Relaxed point defects in SrCaSb (I4/mmm)

Each is one defect in a periodic cell, named by the atoms that it adds and removes. Nearby atoms may have rearranged, and its site needn't be the most stable one. Unless it was free, the lattice is the bulk crystal's, which may come from another functional.

Sb in place of one Sr atom (Ca16Sb17Sr15, charge -5), loosely relaxed in r2SCAN+rVV10:
48
Lattice="-9.7314 0 0 0 -9.7314 0 -4.8657 -4.8657 17.2788" pbc="T T T"
Ca -7.434 -9.725 0.289
Ca -2.311 -9.73 0.27
Ca -9.733 -7.415 0.262
Ca -9.738 -2.309 0.282
Sb -7.108 -7.121 2.14
Sb -2.633 -7.103 2.115
Sb -7.13 -2.609 2.147
Sb -2.605 -2.618 2.143
Sr -4.832 -9.719 2.966
Sr -9.742 -4.926 2.967
Sr -4.872 -4.859 3
Sb -9.783 -9.634 3.486
Sr -7.564 -2.164 5.347
Sr -7.581 -7.585 5.382
Sr -2.152 -7.575 5.358
Sr -2.146 -2.15 5.382
Sb -4.863 -9.737 6.334
Sb -9.724 -4.862 6.336
Sb -4.866 -4.863 6.329
Sb -9.716 -9.75 6.847
Ca -4.861 -7.284 8.479
Ca -7.273 -4.871 8.486
Ca -2.449 -4.87 8.482
Ca -4.862 -2.459 8.488
Ca -9.721 -12.187 8.725
Ca -12.169 -9.74 8.717
Ca -7.277 -9.742 8.725
Ca -9.724 -7.295 8.717
Sb -4.856 -9.743 10.916
Sb -9.721 -4.878 10.916
Sb -4.855 -4.88 10.87
Sb -9.729 -9.736 11.017
Sr -12.191 -12.202 11.672
Sr -7.267 -12.199 11.668
Sr -12.179 -7.284 11.669
Sr -7.264 -7.273 11.672
Sr -9.743 -9.719 14.312
Sr -4.87 -9.722 14.319
Sr -9.742 -4.866 14.318
Sr -4.872 -4.863 14.353
Sb -12.201 -12.178 14.989
Sb -7.277 -12.186 14.98
Sb -12.212 -7.254 14.995
Sb -7.286 -7.264 14.99
Ca -9.736 -12.172 17.199
Ca -12.176 -9.727 17.214
Ca -7.296 -9.729 17.201
Ca -9.739 -7.285 17.217

Sb in place of one Sr atom (Ca16Sb17Sr15, charge -2, atomic moments summing to 0.2 μB), loosely relaxed in r2SCAN+rVV10:
48
Lattice="-9.7314 0 0 0 -9.7314 0 -4.8657 -4.8657 17.2788" pbc="T T T"
Ca -2.387 -9.75 0.198
Ca -7.324 -9.73 0.24
Ca -9.711 -7.343 0.196
Ca -9.73 -2.406 0.238
Sb -2.671 -7.057 2.087
Sb -7.075 -7.183 2.165
Sb -2.547 -2.655 2.165
Sb -7.238 -2.493 2.23
Sr -4.72 -9.699 3.02
Sb -10.497 -8.964 3.04
Sr -9.763 -5.01 3.02
Sr -4.925 -4.807 3.053
Sr -7.495 -7.48 5.455
Sr -2.297 -7.434 5.521
Sr -2.254 -2.24 5.457
Sr -7.356 -2.375 5.555
Sb -4.852 -9.749 6.364
Sb -9.714 -4.88 6.365
Sb -4.853 -4.878 6.361
Sb -9.663 -9.802 6.633
Ca -4.851 -7.312 8.544
Ca -2.422 -4.882 8.545
Ca -7.265 -4.899 8.563
Ca -4.835 -2.467 8.564
Ca -12.134 -9.759 8.672
Ca -7.264 -9.762 8.691
Ca -9.706 -7.331 8.673
Ca -9.703 -2.47 8.691
Sb -4.838 -9.754 10.916
Sb -9.712 -4.896 10.913
Sb -4.841 -4.894 10.876
Sb -9.709 -9.756 10.977
Sr -12.169 -7.295 11.65
Sr -12.165 -12.213 11.652
Sr -7.256 -12.21 11.662
Sr -7.254 -7.299 11.652
Sr -4.843 -4.888 14.244
Sr -9.736 -9.727 14.294
Sr -4.826 -9.747 14.304
Sr -9.715 -4.905 14.302
Sb -12.199 -12.221 15.02
Sb -7.234 -12.228 15.02
Sb -12.186 -7.275 15.037
Sb -7.24 -7.263 15.019
Ca -9.754 -12.182 17.148
Ca -7.279 -9.707 17.147
Ca -12.148 -9.739 17.276
Ca -9.723 -7.313 17.276

Sb in place of one Ca atom (Ca15Sb17Sr16, charge -3), loosely relaxed in r2SCAN+rVV10:
48
Lattice="-9.7314 0 0 0 -9.7314 0 -4.8657 -4.8657 17.2788" pbc="T T T"
Sb -7.317 -2.447 2.291
Sb -2.451 -2.421 2.266
Sb -7.114 -7.364 2.449
Sb -2.618 -7.35 2.467
Sr -4.865 -9.783 3.016
Sr -9.751 -9.686 2.968
Sr -9.723 -5.042 3.005
Sr -4.871 -4.897 3.031
Sr -7.26 -7.362 5.636
Sr -2.466 -7.35 5.639
Sr -7.313 -2.489 5.593
Sr -2.419 -2.494 5.579
Sb -9.729 -9.792 6.373
Sb -4.865 -9.816 6.423
Sb -9.732 -4.929 6.395
Sb -4.861 -4.906 6.418
Ca -7.297 -9.792 8.627
Ca -2.433 -9.794 8.623
Ca -9.73 -7.357 8.625
Ca -4.867 -7.363 8.648
Ca -7.299 -4.927 8.629
Ca -2.431 -4.925 8.631
Ca -9.732 -2.496 8.606
Ca -4.864 -2.492 8.633
Sb -9.735 -9.769 10.838
Sb -9.731 -4.952 10.83
Sb -4.863 -9.797 10.861
Sb -4.867 -4.925 10.881
Sr -12.123 -12.224 11.626
Sr -7.336 -12.22 11.607
Sr -12.179 -7.352 11.67
Sr -7.29 -7.349 11.677
Sr -9.732 -9.759 14.224
Sr -9.729 -4.921 14.225
Sr -4.865 -9.892 14.254
Sr -4.863 -4.814 14.28
Sb -11.971 -12.23 14.806
Sb -7.484 -12.218 14.784
Sb -12.18 -7.302 14.963
Sb -7.314 -7.279 14.989
Ca -12.57 -14.2 17.268
Ca -6.934 -14.226 17.271
Ca -9.742 -12.365 17.267
Sb -4.878 -10.662 17.262
Ca -11.89 -9.777 17.266
Ca -7.6 -9.765 17.268
Ca -4.875 -7.457 17.263
Ca -9.752 -7.034 17.267

Sb in place of one Ca atom (Ca15Sb17Sr16, charge -2, atomic moments summing to 0.2 μB), loosely relaxed in r2SCAN+rVV10:
48
Lattice="-9.7314 0 0 0 -9.7314 0 -4.8657 -4.8657 17.2788" pbc="T T T"
Sb -7.34 -2.399 2.247
Sb -2.417 -2.382 2.237
Sb -7.13 -7.382 2.427
Sb -2.614 -7.367 2.437
Sr -4.867 -9.776 3.029
Sr -9.74 -9.659 3.049
Sr -9.728 -5.052 3.004
Sr -4.874 -4.906 3.024
Sr -7.258 -7.355 5.642
Sr -2.467 -7.347 5.644
Sr -7.314 -2.481 5.594
Sr -2.415 -2.482 5.586
Sb -9.729 -9.786 6.383
Sb -4.865 -9.81 6.42
Sb -9.732 -4.921 6.382
Sb -4.862 -4.893 6.401
Ca -7.294 -9.783 8.632
Ca -2.436 -9.784 8.631
Ca -4.866 -7.356 8.645
Ca -9.731 -7.347 8.622
Ca -7.301 -4.918 8.623
Ca -2.429 -4.916 8.624
Ca -9.732 -2.49 8.609
Ca -4.864 -2.481 8.634
Sb -9.73 -4.945 10.835
Sb -9.731 -9.757 10.855
Sb -4.863 -9.786 10.87
Sb -4.865 -4.915 10.871
Sr -12.125 -12.214 11.616
Sr -7.337 -12.212 11.609
Sr -12.185 -7.344 11.661
Sr -7.284 -7.342 11.665
Sr -4.869 -9.906 14.246
Sr -9.736 -9.771 14.23
Sr -9.734 -4.912 14.223
Sr -4.87 -4.787 14.205
Sb -11.994 -12.248 14.828
Sb -7.48 -12.233 14.821
Sb -12.204 -7.262 15.006
Sb -7.282 -7.248 15.014
Ca -12.432 -14.291 17.267
Ca -7.052 -14.288 17.268
Ca -9.743 -12.34 17.267
Sb -4.878 -10.678 17.261
Ca -11.889 -9.792 17.268
Ca -7.597 -9.789 17.271
Ca -4.879 -7.562 17.265
Ca -9.745 -7.068 17.266

One interstitial Ca atom (Ca33Sb32Sr32, charge +2), relaxed in r2SCAN+rVV10:
97
Lattice="-9.7314 -9.7314 0 9.7314 -9.7314 0 0 0 17.2788" pbc="T T T"
Ca 7.301 -9.756 0.007
Ca -2.431 -9.706 0.008
Ca -2.432 -4.866 0.063
Sb 2.357 -17.073 2.235
Sb -7.229 -12.12 2.233
Sb 2.358 -12.121 2.236
Sb 2.503 -7.342 2.233
Sb -2.436 -12.14 2.263
Sb 7.295 -7.323 2.263
Sb -2.438 -7.252 2.355
Sb -2.437 -2.479 2.355
Sr 4.4 -14.597 2.884
Sr 0.464 -4.865 2.883
Sr -4.819 -14.596 3.009
Sr -0.049 -14.597 3.01
Sr -9.72 -9.727 3.01
Sr -4.881 -9.736 3.01
Sr 0.01 -9.735 3.011
Sr 4.852 -9.727 3.011
Ca -2.43 -4.865 4.314
Sr -2.431 -16.983 5.628
Sr -2.431 -12.211 5.627
Sr -7.29 -12.148 5.626
Sr 2.431 -12.15 5.627
Sr -7.301 -7.313 5.627
Sr 2.441 -7.313 5.626
Sr 7.301 -11.704 5.753
Sr -2.431 -7.758 5.752
Sb -4.811 -4.865 6.281
Sb -0.044 -4.866 6.281
Sb 0.046 -19.392 6.402
Sb 0.029 -14.597 6.371
Sb -4.902 -9.802 6.405
Sb 0.046 -9.8 6.402
Sb 4.829 -9.66 6.404
Sb 4.844 -4.865 6.372
Ca 2.454 -14.596 8.628
Ca -2.433 -4.865 8.575
Ca 2.406 -4.865 8.627
Ca 0.02 -16.999 8.652
Ca -2.435 -14.597 8.653
Ca -4.889 -12.195 8.653
Ca 0.019 -12.193 8.651
Ca 4.879 -12.137 8.657
Ca -2.436 -9.811 8.743
Ca -7.3 -9.731 8.668
Ca 2.431 -9.731 8.667
Ca 7.295 -9.651 8.742
Ca -4.853 -7.325 8.658
Ca -0.016 -7.326 8.656
Ca 4.842 -7.267 8.652
Ca -0.016 -2.405 8.656
Sb -0.006 -19.453 10.912
Sb 0.008 -14.596 10.898
Sb -4.877 -9.741 10.913
Sb -0.006 -9.74 10.912
Sb 4.854 -9.721 10.912
Sb -4.853 -4.865 10.869
Sb -0.026 -4.865 10.868
Sb 4.84 -4.866 10.898
Sr -2.437 -17.004 11.672
Sr 2.431 -17.025 11.652
Sr -2.438 -12.189 11.672
Sr 2.431 -12.168 11.654
Sr -2.437 -7.291 11.653
Sr 2.424 -7.294 11.654
Sr -2.437 -2.44 11.653
Sr 2.425 -2.437 11.653
Sr -4.835 -14.597 14.244
Sr -0.021 -14.597 14.242
Sr -4.855 -9.727 14.262
Sr 0 -9.727 14.262
Sr 4.876 -9.736 14.262
Sr -4.855 -4.865 14.262
Sr -0.003 -4.866 14.261
Sr -0.001 -0.003 14.262
Sb -7.279 -12.159 15.003
Sb 2.431 -12.16 15.003
Sb -2.425 -12.148 15.018
Sb -7.3 -7.303 15.003
Sb -2.427 -7.277 15.046
Sb 2.452 -7.303 15.003
Sb 7.306 -7.314 15.018
Sb -2.426 -2.454 15.046
Ca 2.354 -14.597 17.173
Ca -7.297 -9.731 17.248
Ca 2.435 -9.732 17.248
Ca 2.517 -4.866 17.17
Ca -0.029 -17.052 17.264
Ca -2.431 -14.597 17.263
Ca 4.84 -12.179 17.262
Ca -4.832 -12.141 17.263
Ca -0.029 -12.142 17.264
Ca -4.891 -7.284 17.262
Ca 0.03 -7.283 17.259
Ca 4.899 -7.321 17.263
Ca 0.03 -2.448 17.259

One Ca vacancy (Ca31Sb32Sr32, charge -2), relaxed in r2SCAN+rVV10:
95
Lattice="-9.7314 -9.7314 0 9.7314 -9.7314 0 0 0 17.2788" pbc="T T T"
Ca -2.244 -14.823 -0.001
Ca 2.245 -14.823 0.001
Ca -4.865 -12.164 0
Ca 0.001 -12.182 0.001
Ca 4.866 -12.164 0
Ca -2.414 -9.747 0.001
Ca 2.416 -9.747 0
Ca -7.486 -9.504 0.001
Ca 7.488 -9.504 -0.001
Ca -4.845 -7.298 0
Ca 0.001 -7.298 0
Ca 4.847 -7.299 0
Ca -2.414 -4.85 0.001
Ca 2.416 -4.85 -0.001
Ca 0.001 -2.414 0
Sb -2.429 -12.19 2.262
Sb 2.416 -12.188 2.262
Sb -7.315 -12.139 2.262
Sb 7.303 -12.138 2.262
Sb -2.413 -7.298 2.262
Sb 2.404 -7.298 2.262
Sb -7.199 -7.298 2.37
Sb 7.184 -7.298 2.371
Sr -0.005 -19.353 2.974
Sr -0.005 -14.707 2.973
Sr -4.862 -14.587 2.99
Sr 4.853 -14.588 2.988
Sr -0.003 -9.755 3.008
Sr -4.878 -9.74 2.989
Sr 4.869 -9.74 2.99
Sr -0.003 -4.842 3.008
Sr -2.42 -12.178 5.606
Sr 2.428 -12.178 5.606
Sr -7.303 -12.149 5.606
Sr -7.265 -7.298 5.648
Sr -2.427 -7.298 5.61
Sr 2.436 -7.298 5.611
Sr 7.272 -7.299 5.649
Sr -2.419 -2.419 5.607
Sb 0.008 -14.605 6.377
Sb -9.724 -9.722 6.377
Sb -4.843 -9.739 6.382
Sb 0.008 -9.733 6.381
Sb 4.859 -9.738 6.384
Sb -4.843 -4.858 6.382
Sb 0.009 -4.864 6.381
Sb 4.859 -4.858 6.385
Ca 0.001 -17.03 8.64
Ca -2.437 -14.596 8.64
Ca 2.438 -14.596 8.639
Ca -4.865 -12.164 8.639
Ca 0.001 -12.174 8.64
Ca 4.866 -12.164 8.639
Ca -7.293 -9.732 8.639
Ca -2.428 -9.74 8.639
Ca 2.429 -9.74 8.64
Ca 7.294 -9.732 8.64
Ca -4.849 -7.298 8.639
Ca 0.001 -7.298 8.639
Ca 4.85 -7.298 8.64
Ca -2.428 -4.857 8.639
Ca 2.429 -4.857 8.64
Ca 0.001 -2.422 8.639
Sb -0.006 -19.454 10.903
Sb -0.006 -14.606 10.903
Sb -4.857 -9.738 10.895
Sb -0.007 -9.733 10.898
Sb 4.845 -9.739 10.896
Sb -4.857 -4.858 10.895
Sb -0.007 -4.863 10.898
Sb 4.845 -4.858 10.896
Sr -7.27 -7.298 11.63
Sr 7.266 -7.298 11.631
Sr -2.426 -12.178 11.673
Sr 2.421 -12.178 11.672
Sr -7.31 -12.15 11.673
Sr 7.305 -12.149 11.673
Sr -2.434 -7.298 11.669
Sr 2.429 -7.298 11.669
Sr 0.007 -19.353 14.306
Sr 0.007 -14.707 14.306
Sr -4.852 -14.587 14.29
Sr 4.864 -14.587 14.29
Sr 0.005 -9.754 14.271
Sr -4.867 -9.74 14.29
Sr 4.88 -9.74 14.29
Sr 0.005 -4.842 14.271
Sb -7.183 -7.298 14.908
Sb 7.201 -7.298 14.909
Sb -2.414 -12.188 15.017
Sb 2.43 -12.19 15.017
Sb -7.301 -12.137 15.017
Sb 7.317 -12.14 15.016
Sb -2.402 -7.298 15.017
Sb 2.415 -7.298 15.017
